Relaxed surfaces of ZrIrAl (P63/mcm)

Miller indices refer to the conventional cell with roughly a = 9.2 Å, c = 8.4 Å. A slab's termination, or an adsorbate's site, needn't be the most stable one. Unless it was free, the lattice is the bulk crystal's, which may come from another functional.

A (10-10) slab (12 Al, 12 Ir and 12 Zr atoms), relaxed in RPBE:
36
Lattice="8.6265 0 0 0 9.0981 0 0 0 22.926" pbc="T T F"
Al 2.157 0.891 7.635
Al 6.47 8.207 7.635
Al 6.47 1.564 8.765
Al 2.157 7.534 8.765
Ir 0 0 8.914
Ir 4.313 0 8.914
Zr 0.557 3.014 9.06
Zr 3.756 3.014 9.06
Zr 4.87 6.084 9.06
Zr 8.07 6.084 9.06
Ir 6.47 3.738 10.014
Ir 2.157 5.36 10.014
Al 2.157 0.758 10.205
Al 6.47 8.341 10.205
Zr 4.896 1.562 11.463
Zr 8.044 1.562 11.463
Ir 2.157 2.986 11.463
Ir 0 4.549 11.463
Ir 4.313 4.549 11.463
Ir 6.47 6.112 11.463
Zr 0.583 7.536 11.463
Zr 3.731 7.536 11.463
Al 2.157 0.758 12.721
Al 6.47 8.341 12.721
Ir 6.47 3.738 12.912
Ir 2.157 5.36 12.912
Zr 0.557 3.014 13.866
Zr 3.756 3.014 13.866
Zr 4.87 6.084 13.866
Zr 8.07 6.084 13.866
Ir 0 0 14.012
Ir 4.313 0 14.012
Al 6.47 1.564 14.161
Al 2.157 7.534 14.161
Al 2.157 0.891 15.291
Al 6.47 8.207 15.291

A (10-10) slab with N added as an adsorbate (12 Al, 12 Ir, 1 N and 12 Zr atoms), relaxed in RPBE with the first 22 atoms held:
37
Lattice="8.6265 0 0 0 9.0981 0 0 0 22.926" pbc="T T F"
Al 2.157 0.891 6.385
Al 6.47 8.207 6.385
Al 6.47 1.564 7.515
Al 2.157 7.534 7.515
Ir 0 0 7.664
Ir 4.313 0 7.664
Zr 0.557 3.014 7.81
Zr 3.756 3.014 7.81
Zr 4.87 6.084 7.81
Zr 8.07 6.084 7.81
Ir 6.47 3.738 8.764
Ir 2.157 5.36 8.764
Al 2.157 0.758 8.955
Al 6.47 8.341 8.955
Zr 4.896 1.562 10.213
Zr 8.044 1.562 10.213
Ir 2.157 2.986 10.213
Ir 0 4.549 10.213
Ir 4.313 4.549 10.213
Ir 6.47 6.112 10.213
Zr 0.583 7.536 10.213
Zr 3.731 7.536 10.213
Al 2.158 0.76 11.47
Al 6.472 8.364 11.457
Ir 6.47 3.699 11.594
Ir 2.157 5.343 11.663
Zr 0.565 3.057 12.593
Zr 3.747 3.062 12.592
Zr 8.039 6.149 12.783
Zr 4.9 6.155 12.783
Ir 4.321 9.087 12.758
Ir 8.62 9.091 12.758
Al 6.469 1.583 12.884
Al 2.155 7.53 12.898
Al 2.16 0.902 14.027
N 6.47 6.41 14.057
Al 6.473 8.317 14.094

A (11-20) slab (24 Al, 24 Ir and 24 Zr atoms), relaxed in RPBE:
72
Lattice="8.6265 0 0 0 15.7583 0 0 0 22.7644" pbc="T T F"
Al 6.47 2.623 7.474
Al 6.47 13.136 7.474
Zr 4.891 0 7.646
Zr 8.048 0 7.646
Ir 6.47 7.879 7.579
Zr 4.871 5.54 7.739
Zr 8.069 5.54 7.739
Zr 4.871 10.218 7.739
Zr 8.069 10.218 7.739
Al 2.157 1.29 8.269
Al 2.157 3.953 8.262
Al 2.157 11.806 8.262
Al 2.157 14.468 8.269
Ir 2.157 6.355 8.552
Ir 2.157 9.403 8.552
Ir 0.023 2.574 9.057
Ir 4.29 2.574 9.057
Ir 0.012 7.879 9.149
Ir 4.301 7.879 9.149
Ir 0.023 13.184 9.057
Ir 4.29 13.184 9.057
Al 6.47 1.304 9.826
Al 6.47 3.949 9.826
Al 6.47 11.809 9.826
Al 6.47 14.455 9.826
Ir 6.47 6.478 9.927
Ir 6.47 9.28 9.927
Al 2.157 2.622 10.621
Zr 0.549 5.306 10.584
Zr 3.764 5.306 10.584
Zr 0.549 10.452 10.584
Zr 3.764 10.452 10.584
Al 2.157 13.136 10.621
Zr 0.501 0 10.657
Zr 3.812 0 10.657
Ir 2.157 7.879 10.781
Ir 6.47 0 11.983
Al 6.47 5.257 12.143
Zr 4.814 7.879 12.108
Zr 8.125 7.879 12.108
Al 6.47 10.501 12.143
Zr 4.862 2.573 12.181
Zr 8.078 2.573 12.181
Zr 4.862 13.186 12.181
Zr 8.078 13.186 12.181
Ir 2.157 1.401 12.838
Ir 2.157 14.357 12.838
Al 2.157 3.93 12.939
Al 2.157 6.575 12.938
Al 2.157 9.183 12.938
Al 2.157 11.828 12.939
Ir 4.326 0 13.616
Ir 8.614 0 13.616
Ir 4.336 5.305 13.708
Ir 8.604 5.305 13.708
Ir 4.336 10.454 13.708
Ir 8.604 10.454 13.708
Ir 6.47 1.524 14.213
Ir 6.47 14.235 14.213
Al 6.47 3.926 14.502
Al 6.47 6.589 14.496
Al 6.47 9.169 14.496
Al 6.47 11.832 14.502
Zr 0.558 2.339 15.026
Zr 3.756 2.339 15.026
Zr 0.558 13.42 15.026
Zr 3.756 13.42 15.026
Zr 0.578 7.879 15.118
Zr 3.735 7.879 15.118
Ir 2.157 0 15.186
Al 2.157 5.257 15.29
Al 2.157 10.502 15.29

A (11-20) slab with N added as an adsorbate (24 Al, 24 Ir, 1 N and 24 Zr atoms), relaxed in RPBE with the first 36 atoms held:
73
Lattice="8.6265 0 0 0 15.7583 0 0 0 22.7644" pbc="T T F"
Al 6.47 2.623 6.224
Al 6.47 13.136 6.224
Ir 6.47 7.879 6.329
Zr 4.891 0 6.396
Zr 8.048 0 6.396
Zr 4.871 5.54 6.489
Zr 8.069 5.54 6.489
Zr 4.871 10.218 6.489
Zr 8.069 10.218 6.489
Al 2.157 1.29 7.019
Al 2.157 3.953 7.012
Al 2.157 11.806 7.012
Al 2.157 14.468 7.019
Ir 2.157 6.355 7.302
Ir 2.157 9.403 7.302
Ir 0.023 2.574 7.807
Ir 4.29 2.574 7.807
Ir 0.023 13.184 7.807
Ir 4.29 13.184 7.807
Ir 0.012 7.879 7.899
Ir 4.301 7.879 7.899
Al 6.47 1.304 8.576
Al 6.47 3.949 8.576
Al 6.47 11.809 8.576
Al 6.47 14.455 8.576
Ir 6.47 6.478 8.677
Ir 6.47 9.28 8.677
Zr 0.549 5.306 9.334
Zr 3.764 5.306 9.334
Zr 0.549 10.452 9.334
Zr 3.764 10.452 9.334
Zr 0.501 0 9.407
Zr 3.812 0 9.407
Al 2.157 2.622 9.371
Al 2.157 13.136 9.371
Ir 2.157 7.879 9.531
Ir 6.47 0.001 10.729
Zr 4.816 7.872 10.849
Zr 8.124 7.872 10.849
Zr 4.859 2.582 10.942
Zr 8.08 2.582 10.942
Al 6.47 5.262 10.899
Al 6.47 10.51 10.888
Zr 4.866 13.192 10.923
Zr 8.074 13.192 10.923
Ir 2.157 1.39 11.576
Al 2.157 3.922 11.636
Al 2.157 9.216 11.649
Ir 2.157 14.354 11.594
Al 2.157 6.6 11.748
Al 2.157 11.834 11.676
Ir 4.33 0.006 12.362
Ir 8.61 0.006 12.362
Ir 4.328 5.29 12.472
Ir 8.612 5.29 12.472
Ir 4.323 10.45 12.463
Ir 8.616 10.45 12.463
Ir 6.47 1.534 12.955
Ir 6.47 14.241 12.965
Al 6.47 6.593 13.23
Al 6.47 9.188 13.238
Al 6.47 11.845 13.247
Al 6.47 3.932 13.279
Zr 0.572 2.333 13.787
Zr 3.742 2.333 13.787
Zr 0.559 13.429 13.783
Zr 3.754 13.429 13.783
Ir 2.157 0.006 13.931
Zr 0.542 8.053 13.929
Zr 3.771 8.053 13.929
Al 2.157 5.043 13.991
Al 2.157 10.601 14.088
N 2.157 8.78 14.904
